Relaxed structures: Pbca HfO2(010) on C2/c BiVO4(010)

1 cell of HfO2(010) on 1 of BiVO4(010), with [100] along [001]; the film is strained by +1.5% and −1.8% in the plane and +0.3% along its normal. The learned potential PET-MAD placed the film on the substrate, for up to three pairs of terminations. DFT then relaxed up to 6 Å on each side of the interface, with the rest of the substrate held and the rest of the film rigid, and the same atoms of each slab alone.

The strained slab of Pbca HfO2(010) alone (16 Hf and 32 O atoms), relaxed in r2SCAN+rVV10:
48
Lattice="5.1104 0 0 0.0016 5.1177 0 0 0 33.6" pbc="T T F"
O 2.764 1.818 7.179
O 0.209 2.791 7.18
Hf 4.408 1.356 8.174
Hf 1.853 3.253 8.174
O 3.184 4.766 9.002
O 0.629 4.96 9.002
O 0.698 2.291 9.606
O 3.253 2.318 9.606
Hf 1.949 0.802 10.444
Hf 4.505 3.806 10.444
O 3.837 0.382 11.397
O 1.284 4.227 11.397
O 1.31 1.654 12.206
O 3.866 2.954 12.205
Hf 4.52 1.207 13.146
Hf 1.965 3.401 13.146
O 0.65 4.805 14.067
O 3.206 4.92 14.067
O 3.225 2.25 14.533
O 0.67 2.359 14.533
Hf 1.91 0.844 15.453
Hf 4.465 3.764 15.453
O 0.009 0.392 16.394
O 2.567 4.218 16.396
O 2.565 1.658 17.204
O 0.01 2.95 17.206
Hf 4.466 1.206 18.146
Hf 1.911 3.403 18.148
O 3.227 4.807 19.068
O 0.672 4.919 19.067
O 0.65 2.247 19.534
O 3.205 2.361 19.532
Hf 1.966 0.845 20.454
Hf 4.521 3.764 20.454
O 3.858 0.394 21.403
O 1.304 4.215 21.402
O 1.278 1.669 22.208
O 3.832 2.94 22.206
Hf 4.504 1.251 23.16
Hf 1.948 3.357 23.159
O 0.698 4.852 24.002
O 3.253 4.874 24.002
O 3.183 2.209 24.614
O 0.626 2.399 24.614
Hf 1.847 0.694 25.427
Hf 4.403 3.915 25.427
O 0.23 0.206 26.449
O 2.788 4.407 26.453

The interface (8 Bi, 16 Hf, 64 O and 8 V atoms), relaxed in r2SCAN+rVV10:
96
Lattice="5.1104 0 0 0.0016 5.1177 0 0 0 56" pbc="T T F"
O 2.017 1.145 6.858
O 0.517 3.979 6.863
V 1.276 0.001 7.8
Bi 3.841 2.563 7.834
O 5.075 0.831 8.706
O 2.606 4.291 8.686
O 2.585 1.801 9.646
O 5.09 3.321 9.639
V 1.279 2.558 10.541
Bi 3.837 5.117 10.543
O 0.594 1.327 11.487
O 1.96 3.794 11.481
O 3.12 1.288 12.589
O 4.547 3.829 12.589
Bi 1.278 0 13.506
V 3.834 2.559 13.511
O 0 1.835 14.427
O 2.557 3.282 14.427
O 2.556 0.724 15.465
O 0.001 4.394 15.465
V 3.833 0 16.382
Bi 1.278 2.559 16.387
O 4.546 1.271 17.303
O 3.121 3.847 17.303
O 1.991 1.271 18.371
O 0.566 3.847 18.371
V 1.278 0 19.293
Bi 3.834 2.559 19.288
O 0.001 0.724 20.209
O 2.556 4.394 20.209
O 2.555 1.835 21.248
O 0.001 3.282 21.248
Bi 3.833 0 22.169
V 1.278 2.559 22.164
O 0.565 1.288 23.085
O 1.992 3.83 23.085
O 3.101 1.343 24.131
O 4.552 3.84 24.146
Bi 1.291 0.002 25.017
V 3.858 2.563 25.094
O 0.091 1.824 25.891
O 2.637 3.358 26.028
O 2.864 0.89 26.871
O 5.05 4.254 27.05
V 3.825 5.106 27.91
Bi 1.296 2.57 27.998
O 4.769 1.024 28.924
O 2.572 4.404 28.908
O 0.13 3.418 29.807
O 2.487 2.144 30.004
Hf 4.376 1.827 30.82
Hf 1.864 3.938 30.874
O 0.602 0.392 31.714
O 3.179 0.232 31.76
O 0.616 2.855 32.243
O 3.191 2.923 32.25
Hf 1.91 1.418 33.127
Hf 4.477 4.356 33.158
O 3.808 0.976 34.092
O 1.262 4.809 34.083
O 1.261 2.244 34.887
O 3.817 3.536 34.904
Hf 4.473 1.787 35.839
Hf 1.918 3.982 35.839
O 0.602 0.268 36.759
O 3.157 0.383 36.76
O 3.178 2.83 37.225
O 0.623 2.939 37.226
Hf 1.863 1.425 38.146
Hf 4.419 4.345 38.146
O 5.072 0.972 39.087
O 2.52 4.798 39.089
O 2.518 2.239 39.897
O 5.074 3.531 39.898
Hf 4.419 1.786 40.839
Hf 1.864 3.983 40.84
O 3.179 0.27 41.761
O 0.623 0.382 41.76
O 0.604 2.827 42.226
O 3.159 2.941 42.225
Hf 1.919 1.425 43.146
Hf 4.474 4.344 43.146
O 3.811 0.974 44.096
O 1.257 4.796 44.095
O 1.231 2.249 44.901
O 3.786 3.52 44.899
Hf 4.457 1.831 45.852
Hf 1.901 3.937 45.852
O 0.649 0.315 46.695
O 3.204 0.337 46.695
O 3.136 2.79 47.307
O 0.579 2.979 47.307
Hf 1.8 1.275 48.119
Hf 4.356 4.495 48.119
O 0.183 0.786 49.142
O 2.741 4.987 49.145
